Relaxed structures: Pm-3m ErMg(100) on R-3m HgIn(01-12)

4 cells of ErMg(100) on 3 of HgIn(01-12), with [010] along [2-1-10]; the film is strained by −2.1% and −3.6% in the plane and +4.0% along its normal. The learned potential PET-MAD placed the film on the substrate, for up to three pairs of terminations. DFT then relaxed up to 6 Å on each side of the interface, with the rest of the substrate held and the rest of the film rigid, and the same atoms of each slab alone.

The interface (16 Er, 15 Hg, 15 In and 16 Mg atoms), relaxed in r2SCAN+rVV10:
62
Lattice="3.67 0 0 0 14.4483 0 0 0 40.96" pbc="T T F"
Hg 0.014 4.582 6.614
Hg 0.014 9.398 6.614
Hg 0.014 14.214 6.614
In 1.849 2.176 6.935
In 1.849 6.992 6.935
In 1.849 11.809 6.935
Hg 1.824 0.672 9.577
Hg 1.824 5.488 9.577
Hg 1.824 10.304 9.577
In 3.664 3.109 9.663
In 3.664 7.925 9.663
In 3.664 12.741 9.663
Hg 0 2.019 12.422
In 1.835 4.428 12.422
Hg 0 6.836 12.422
In 1.835 9.244 12.422
Hg 0 11.652 12.422
In 1.835 14.06 12.422
Hg 2.087 12.258 14.858
In 3.353 5.099 14.975
In 3.264 8.521 15.038
In 3.116 1.171 15.106
Hg 1.323 3.074 16.536
Hg 1.38 6.804 16.853
In 1.172 10.39 16.881
In 1.125 13.983 17.044
In 3.061 4.764 18.396
Hg 3.033 8.559 18.738
Hg 3.013 1.419 18.783
Hg 3.017 12.121 18.79
Er 1.201 6.664 20.243
Er 1.189 3.152 20.428
Er 1.187 10.32 20.404
Er 1.184 13.974 20.383
Mg 3.03 4.976 22.335
Mg 3.03 8.454 22.303
Mg 3.023 12.152 22.325
Mg 3.024 1.306 22.353
Er 1.196 3.13 24.215
Er 1.198 6.724 24.247
Er 1.193 10.318 24.189
Er 1.19 13.94 24.214
Mg 3.031 1.304 26.141
Mg 3.031 4.917 26.141
Mg 3.031 8.529 26.141
Mg 3.031 12.141 26.141
Er 1.196 3.111 28.09
Er 1.196 6.723 28.09
Er 1.196 10.335 28.09
Er 1.196 13.947 28.09
Mg 3.033 1.304 30.082
Mg 3.033 4.916 30.082
Mg 3.033 8.528 30.082
Mg 3.033 12.14 30.082
Er 1.195 3.111 32.101
Er 1.195 6.723 32.101
Er 1.195 10.335 32.101
Er 1.195 13.947 32.101
Mg 3.032 1.306 34.165
Mg 3.032 4.918 34.165
Mg 3.032 8.53 34.165
Mg 3.032 12.142 34.165

The strained slab of Pm-3m ErMg(100) alone (16 Er and 16 Mg atoms), relaxed in r2SCAN+rVV10:
32
Lattice="3.67 0 0 0 14.4483 0 0 0 28" pbc="T T F"
Er 1.204 3.113 7.216
Er 1.204 6.725 7.216
Er 1.204 10.337 7.216
Er 1.204 13.949 7.216
Mg 3.039 1.306 9.089
Mg 3.039 4.919 9.089
Mg 3.039 8.531 9.089
Mg 3.039 12.143 9.089
Er 1.204 3.112 11.021
Er 1.204 6.724 11.021
Er 1.204 10.337 11.021
Er 1.204 13.949 11.021
Mg 3.039 1.306 12.968
Mg 3.039 4.918 12.968
Mg 3.039 8.53 12.968
Mg 3.039 12.142 12.968
Er 1.204 3.112 14.918
Er 1.204 6.724 14.918
Er 1.204 10.336 14.918
Er 1.204 13.948 14.918
Mg 3.041 1.306 16.91
Mg 3.041 4.918 16.91
Mg 3.041 8.53 16.91
Mg 3.041 12.142 16.91
Er 1.203 3.113 18.928
Er 1.203 6.725 18.928
Er 1.203 10.337 18.928
Er 1.203 13.949 18.928
Mg 3.04 1.307 20.992
Mg 3.04 4.919 20.992
Mg 3.04 8.531 20.992
Mg 3.04 12.143 20.992

The interface (16 Er, 15 Hg, 15 In and 16 Mg atoms), relaxed in r2SCAN+rVV10:
62
Lattice="3.67 0 0 0 14.4483 0 0 0 40.96" pbc="T T F"
Hg 0.014 4.582 6.816
Hg 0.014 9.398 6.816
Hg 0.014 14.214 6.816
In 1.849 2.176 7.136
In 1.849 6.992 7.136
In 1.849 11.809 7.136
Hg 1.824 0.672 9.778
Hg 1.824 5.488 9.778
Hg 1.824 10.304 9.778
In 3.664 3.109 9.864
In 3.664 7.925 9.864
In 3.664 12.741 9.864
Hg 0 2.019 12.623
In 1.835 4.428 12.623
Hg 0 6.836 12.623
In 1.835 9.244 12.623
Hg 0 11.652 12.623
In 1.835 14.06 12.623
Hg 2.16 7.2 15.069
In 3.342 14.365 15.195
In 3.006 3.424 15.265
In 2.807 10.741 15.28
Hg 1.197 1.769 17.019
In 0.937 5.363 16.995
Hg 1.081 12.397 17.014
In 0.765 8.842 17.06
In 2.867 14.28 18.659
Hg 2.848 3.525 18.996
Hg 2.841 7.048 18.98
Hg 2.823 10.613 19.04
Mg 1.017 1.674 20.188
Mg 1.006 12.462 20.202
Mg 1.013 5.289 20.278
Mg 1.003 8.816 20.286
Er 2.851 14.294 22.233
Er 2.852 3.432 22.279
Er 2.836 7.053 22.341
Er 2.834 10.688 22.284
Mg 1.011 1.634 24.185
Mg 1.008 5.228 24.198
Mg 1.004 8.886 24.197
Mg 1.007 12.494 24.18
Er 2.843 3.449 26.09
Er 2.843 7.061 26.09
Er 2.843 10.673 26.09
Er 2.843 14.285 26.09
Mg 1.008 1.643 28.039
Mg 1.008 5.255 28.039
Mg 1.008 8.867 28.039
Mg 1.008 12.479 28.039
Er 2.838 3.451 30.041
Er 2.838 7.063 30.041
Er 2.838 10.675 30.041
Er 2.838 14.287 30.041
Mg 1.008 1.646 32.046
Mg 1.008 5.258 32.046
Mg 1.008 8.87 32.046
Mg 1.008 12.482 32.046
Er 2.841 3.452 33.997
Er 2.841 7.064 33.997
Er 2.841 10.676 33.997
Er 2.841 14.288 33.997

The strained slab of Pm-3m ErMg(100) alone (16 Er and 16 Mg atoms), relaxed in r2SCAN+rVV10:
32
Lattice="3.67 0 0 0 14.4483 0 0 0 28" pbc="T T F"
Mg 0.999 1.638 7.064
Mg 0.999 5.242 7.066
Mg 1 8.855 7.064
Mg 0.999 12.465 7.061
Er 2.834 3.438 9.127
Er 2.835 7.05 9.125
Er 2.834 10.661 9.122
Er 2.834 14.273 9.119
Mg 0.999 1.629 11.114
Mg 0.999 5.244 11.115
Mg 0.999 8.856 11.114
Mg 0.999 12.468 11.113
Er 2.834 3.437 13.092
Er 2.834 7.049 13.092
Er 2.834 10.661 13.092
Er 2.834 14.273 13.092
Mg 0.999 1.631 15.041
Mg 0.999 5.243 15.041
Mg 0.999 8.855 15.041
Mg 0.999 12.467 15.041
Er 2.829 3.438 17.043
Er 2.829 7.05 17.043
Er 2.829 10.663 17.043
Er 2.829 14.275 17.043
Mg 0.999 1.634 19.048
Mg 0.999 5.246 19.048
Mg 0.999 8.858 19.048
Mg 0.999 12.47 19.048
Er 2.832 3.44 20.999
Er 2.832 7.052 20.999
Er 2.832 10.664 20.999
Er 2.832 14.276 20.999
